Relaxed structures from a DFT study of HI adsorbed on Si-terminated PtSi(011) (axes b < a < c)

They can include metastable forms and reference structures, such as a clean host or a free molecule. Learned potentials proposed many of the starting structures, and made any amorphous part.

A slab (HIPt48Si48), relaxed in rev-vdW-DF2 with the first 48 atoms held:
98
Lattice="13.2958 0 0 -5.9615 11.8844 0 0 0 25" pbc="T T F"
Si 6.135 1.099 6
Si 12.101 1.52 6
Si 1.321 4.07 6
Si 7.286 4.491 6
Si -3.494 7.041 6
Si 2.472 7.462 6
Si 4.988 10.012 6
Si -2.342 10.433 6
Pt 3.877 0.831 6.859
Pt 8.06 2.352 6.859
Pt -0.938 3.802 6.859
Pt 3.245 5.323 6.859
Pt 7.544 6.773 6.859
Pt -1.569 8.294 6.859
Pt 2.729 9.744 6.859
Pt 6.912 11.265 6.859
Pt 10.164 0.376 7.21
Pt 1.167 1.826 7.21
Pt 5.35 3.347 7.21
Pt 9.648 4.797 7.21
Pt 0.535 6.318 7.21
Pt 4.834 7.768 7.21
Pt -4.279 9.289 7.21
Pt 0.019 10.739 7.21
Si 7.906 0.108 8.069
Si 10.422 2.658 8.069
Si 3.091 3.079 8.069
Si 5.607 5.629 8.069
Si -1.723 6.051 8.069
Si 0.793 8.601 8.069
Si 6.758 9.022 8.069
Si -4.021 11.572 8.069
Si 4.608 0.151 9.099
Si 7.124 2.701 9.099
Si -0.206 3.122 9.099
Si 2.31 5.672 9.099
Si 8.275 6.093 9.099
Si -2.505 8.643 9.099
Si 3.461 9.065 9.099
Si 5.977 11.615 9.099
Pt 0.567 0.984 9.958
Pt 4.866 2.433 9.958
Pt 9.049 3.955 9.958
Pt 0.051 5.405 9.958
Pt 4.234 6.926 9.958
Pt 8.533 8.376 9.958
Pt -0.58 9.897 9.958
Pt 3.719 11.347 9.958
Pt 6.947 0.48 10.274
Pt 11.176 1.97 10.266
Pt 2.144 3.445 10.263
Pt 6.361 4.936 10.257
Pt -2.674 6.418 10.262
Pt 1.544 7.903 10.251
Pt 5.801 9.364 10.335
Pt -3.269 10.882 10.259
Si 2.849 1.3 11.121
Si 8.939 1.658 11.112
Si -1.964 4.276 11.12
Si 4.13 4.616 11.118
Si 6.553 7.225 11.113
Si -0.684 7.585 11.121
Si 1.691 10.21 11.081
Si 7.801 10.548 11.137
Si -0.415 1.244 12.294
Si 5.554 1.628 12.28
Si 8.068 4.213 12.28
Si 0.734 4.621 12.294
Si 3.255 7.172 12.277
Si 9.207 7.598 12.29
Si -1.565 10.137 12.293
Si 4.416 10.581 12.257
Pt 10.539 0.99 13.047
Pt 1.575 2.446 13.042
Pt 5.748 3.935 13.014
Pt 10.04 5.415 13.044
Pt 0.925 6.928 13.031
Pt -3.891 9.911 13.041
Pt 5.193 8.456 13.141
Pt 0.403 11.335 13.098
Pt 3.604 0.433 13.2
Pt 7.854 1.932 13.212
Pt -1.229 3.401 13.198
Pt 3.048 4.889 13.207
Pt 7.234 6.377 13.206
Pt -1.784 7.843 13.203
Pt 2.413 9.364 13.155
Pt 6.722 10.857 13.227
Si 2.669 11.66 14.085
Si 1.331 0.197 14.167
Si 3.84 2.723 14.169
Si 9.786 3.173 14.16
Si -0.985 5.696 14.173
Si 5.005 6.035 14.206
Si 7.538 8.656 14.193
Si 0.143 9.072 14.158
H 4.786 8.559 14.69
I 3.143 11.264 16.482

A slab (HIPt48Si48), relaxed in rev-vdW-DF2 with the first 48 atoms held:
98
Lattice="13.2958 0 0 -5.9615 11.8844 0 0 0 25" pbc="T T F"
Si 6.135 1.099 6
Si 12.101 1.52 6
Si 1.321 4.07 6
Si 7.286 4.491 6
Si -3.494 7.041 6
Si 2.472 7.462 6
Si 4.988 10.012 6
Si -2.342 10.433 6
Pt 3.877 0.831 6.859
Pt 8.06 2.352 6.859
Pt -0.938 3.802 6.859
Pt 3.245 5.323 6.859
Pt 7.544 6.773 6.859
Pt -1.569 8.294 6.859
Pt 2.729 9.744 6.859
Pt 6.912 11.265 6.859
Pt 10.164 0.376 7.21
Pt 1.167 1.826 7.21
Pt 5.35 3.347 7.21
Pt 9.648 4.797 7.21
Pt 0.535 6.318 7.21
Pt 4.834 7.768 7.21
Pt -4.279 9.289 7.21
Pt 0.019 10.739 7.21
Si 7.906 0.108 8.069
Si 10.422 2.658 8.069
Si 3.091 3.079 8.069
Si 5.607 5.629 8.069
Si -1.723 6.051 8.069
Si 0.793 8.601 8.069
Si 6.758 9.022 8.069
Si -4.021 11.572 8.069
Si 4.608 0.151 9.099
Si 7.124 2.701 9.099
Si -0.206 3.122 9.099
Si 2.31 5.672 9.099
Si 8.275 6.093 9.099
Si -2.505 8.643 9.099
Si 3.461 9.065 9.099
Si 5.977 11.615 9.099
Pt 0.567 0.984 9.958
Pt 4.866 2.433 9.958
Pt 9.049 3.955 9.958
Pt 0.051 5.405 9.958
Pt 4.234 6.926 9.958
Pt 8.533 8.376 9.958
Pt -0.58 9.897 9.958
Pt 3.719 11.347 9.958
Pt 6.954 0.474 10.266
Pt 11.175 1.971 10.265
Pt 2.138 3.445 10.265
Pt 6.361 4.942 10.266
Pt -2.676 6.415 10.268
Pt 1.547 7.913 10.267
Pt 5.805 9.387 10.266
Pt -3.268 10.883 10.267
Si 2.846 1.302 11.118
Si 8.944 1.641 11.121
Si -1.969 4.273 11.12
Si 4.128 4.612 11.12
Si 6.511 7.245 11.121
Si -0.685 7.582 11.121
Si 1.698 10.215 11.122
Si 7.796 10.553 11.117
Si -0.439 1.229 12.284
Si 5.535 1.648 12.288
Si 8.042 4.202 12.284
Si 0.718 4.617 12.288
Si 3.23 7.172 12.289
Si 9.2 7.589 12.288
Si -1.58 10.14 12.287
Si 4.386 10.563 12.291
Pt 1.546 2.429 13.045
Pt 5.718 3.958 13.047
Pt 0.904 6.928 13.048
Pt 5.211 8.373 13.049
Pt -3.906 9.897 13.048
Pt 0.399 11.344 13.049
Pt 10.536 0.987 13.051
Pt 10.025 5.402 13.051
Pt 3.582 0.43 13.196
Pt 7.835 1.906 13.2
Pt -1.238 3.401 13.201
Pt 3.019 4.875 13.198
Pt 7.243 6.374 13.199
Pt -1.794 7.848 13.2
Pt 2.43 9.345 13.201
Pt 6.691 10.814 13.196
Si 1.301 0.172 14.145
Si 3.815 2.723 14.168
Si 9.764 3.153 14.16
Si -1.001 5.694 14.164
Si 4.96 6.117 14.164
Si 7.481 8.661 14.167
Si 0.149 9.088 14.166
Si 2.668 11.637 14.169
I 11.961 1.635 16.686
H 12.412 1.373 18.244

A slab (HIPt48Si48), relaxed in rev-vdW-DF2 with the first 48 atoms held:
98
Lattice="13.2958 0 0 -5.9615 11.8844 0 0 0 25" pbc="T T F"
Si 6.135 1.099 6
Si 12.101 1.52 6
Si 1.321 4.07 6
Si 7.286 4.491 6
Si -3.494 7.041 6
Si 2.472 7.462 6
Si 4.988 10.012 6
Si -2.342 10.433 6
Pt 3.877 0.831 6.859
Pt 8.06 2.352 6.859
Pt -0.938 3.802 6.859
Pt 3.245 5.323 6.859
Pt 7.544 6.773 6.859
Pt -1.569 8.294 6.859
Pt 2.729 9.744 6.859
Pt 6.912 11.265 6.859
Pt 10.164 0.376 7.21
Pt 1.167 1.826 7.21
Pt 5.35 3.347 7.21
Pt 9.648 4.797 7.21
Pt 0.535 6.318 7.21
Pt 4.834 7.768 7.21
Pt -4.279 9.289 7.21
Pt 0.019 10.739 7.21
Si 7.906 0.108 8.069
Si 10.422 2.658 8.069
Si 3.091 3.079 8.069
Si 5.607 5.629 8.069
Si -1.723 6.051 8.069
Si 0.793 8.601 8.069
Si 6.758 9.022 8.069
Si -4.021 11.572 8.069
Si 4.608 0.151 9.099
Si 7.124 2.701 9.099
Si -0.206 3.122 9.099
Si 2.31 5.672 9.099
Si 8.275 6.093 9.099
Si -2.505 8.643 9.099
Si 3.461 9.065 9.099
Si 5.977 11.615 9.099
Pt 0.567 0.984 9.958
Pt 4.866 2.433 9.958
Pt 9.049 3.955 9.958
Pt 0.051 5.405 9.958
Pt 4.234 6.926 9.958
Pt 8.533 8.376 9.958
Pt -0.58 9.897 9.958
Pt 3.719 11.347 9.958
Pt 6.957 0.468 10.262
Pt 11.167 1.972 10.262
Pt 2.135 3.45 10.273
Pt 6.365 4.939 10.253
Pt -2.676 6.412 10.27
Pt 1.544 7.906 10.252
Pt 5.809 9.388 10.266
Pt -3.267 10.879 10.26
Si 2.842 1.297 11.097
Si -1.963 4.267 11.116
Si 4.129 4.627 11.114
Si 6.519 7.241 11.118
Si -0.681 7.572 11.126
Si 1.716 10.204 11.116
Si 7.801 10.551 11.123
Si 8.931 1.65 11.166
Si -0.404 1.214 12.288
Si 5.584 1.613 12.276
Si 8.063 4.161 12.293
Si 0.748 4.61 12.284
Si 3.251 7.174 12.29
Si 9.216 7.565 12.293
Si -1.578 10.11 12.284
Si 4.407 10.556 12.274
Pt 10.566 0.982 13.037
Pt 5.725 3.937 12.998
Pt 10.047 5.368 13.049
Pt 0.928 6.921 13.032
Pt 5.235 8.373 13.043
Pt -3.895 9.881 13.031
Pt 0.41 11.304 13.001
Pt 1.565 2.412 13.091
Pt 3.584 0.418 13.167
Pt -1.184 3.398 13.187
Pt 3.042 4.892 13.218
Pt 7.258 6.35 13.188
Pt -1.784 7.819 13.209
Pt 2.457 9.342 13.203
Pt 6.704 10.809 13.206
Pt 7.844 1.882 13.414
Si 3.83 2.723 14.075
Si 9.847 3.146 14.142
Si 4.981 6.124 14.146
Si 0.164 9.072 14.145
Si 1.307 0.154 14.159
Si -0.956 5.689 14.203
Si 7.497 8.649 14.171
Si 2.765 11.592 14.216
H 7.151 1.889 14.889
I 4.281 2.372 16.483

A slab (HIPt48Si48), relaxed in rev-vdW-DF2 with the first 48 atoms held:
98
Lattice="13.2958 0 0 -5.9615 11.8844 0 0 0 25" pbc="T T F"
Si 6.135 1.099 6
Si 12.101 1.52 6
Si 1.321 4.07 6
Si 7.286 4.491 6
Si -3.494 7.041 6
Si 2.472 7.462 6
Si 4.988 10.012 6
Si -2.342 10.433 6
Pt 3.877 0.831 6.859
Pt 8.06 2.352 6.859
Pt -0.938 3.802 6.859
Pt 3.245 5.323 6.859
Pt 7.544 6.773 6.859
Pt -1.569 8.294 6.859
Pt 2.729 9.744 6.859
Pt 6.912 11.265 6.859
Pt 10.164 0.376 7.21
Pt 1.167 1.826 7.21
Pt 5.35 3.347 7.21
Pt 9.648 4.797 7.21
Pt 0.535 6.318 7.21
Pt 4.834 7.768 7.21
Pt -4.279 9.289 7.21
Pt 0.019 10.739 7.21
Si 7.906 0.108 8.069
Si 10.422 2.658 8.069
Si 3.091 3.079 8.069
Si 5.607 5.629 8.069
Si -1.723 6.051 8.069
Si 0.793 8.601 8.069
Si 6.758 9.022 8.069
Si -4.021 11.572 8.069
Si 4.608 0.151 9.099
Si 7.124 2.701 9.099
Si -0.206 3.122 9.099
Si 2.31 5.672 9.099
Si 8.275 6.093 9.099
Si -2.505 8.643 9.099
Si 3.461 9.065 9.099
Si 5.977 11.615 9.099
Pt 0.567 0.984 9.958
Pt 4.866 2.433 9.958
Pt 9.049 3.955 9.958
Pt 0.051 5.405 9.958
Pt 4.234 6.926 9.958
Pt 8.533 8.376 9.958
Pt -0.58 9.897 9.958
Pt 3.719 11.347 9.958
Pt 6.953 0.474 10.267
Pt 11.175 1.971 10.266
Pt 2.139 3.445 10.266
Pt 6.361 4.941 10.266
Pt -2.675 6.416 10.265
Pt 1.546 7.913 10.268
Pt 5.805 9.387 10.267
Pt -3.267 10.883 10.265
Si 2.845 1.302 11.12
Si 8.943 1.641 11.122
Si -1.969 4.274 11.121
Si 4.13 4.612 11.121
Si 6.511 7.244 11.117
Si -0.686 7.584 11.12
Si 1.697 10.215 11.121
Si 7.796 10.556 11.118
Si -0.435 1.23 12.288
Si 5.536 1.646 12.289
Si 8.048 4.2 12.29
Si 0.724 4.615 12.284
Si 3.232 7.169 12.288
Si 9.203 7.586 12.284
Si -1.583 10.14 12.289
Si 4.384 10.563 12.288
Pt 10.535 0.987 13.049
Pt 1.548 2.429 13.048
Pt 5.722 3.955 13.049
Pt 5.21 8.374 13.048
Pt -3.91 9.899 13.045
Pt 0.399 11.342 13.048
Pt 10.027 5.403 13.051
Pt 0.907 6.926 13.051
Pt 3.578 0.428 13.198
Pt 7.837 1.906 13.201
Pt -1.236 3.401 13.2
Pt 3.023 4.875 13.199
Pt 7.239 6.372 13.196
Pt -1.793 7.847 13.202
Pt 2.431 9.343 13.2
Pt 6.687 10.822 13.196
Si 7.478 8.668 14.145
Si 1.297 0.174 14.167
Si 3.817 2.719 14.164
Si 9.78 3.146 14.168
Si -0.986 5.685 14.159
Si 4.961 6.114 14.167
Si 0.151 9.086 14.164
Si 2.668 11.636 14.166
I -3.356 6.92 16.683
H 9.505 7.184 18.244
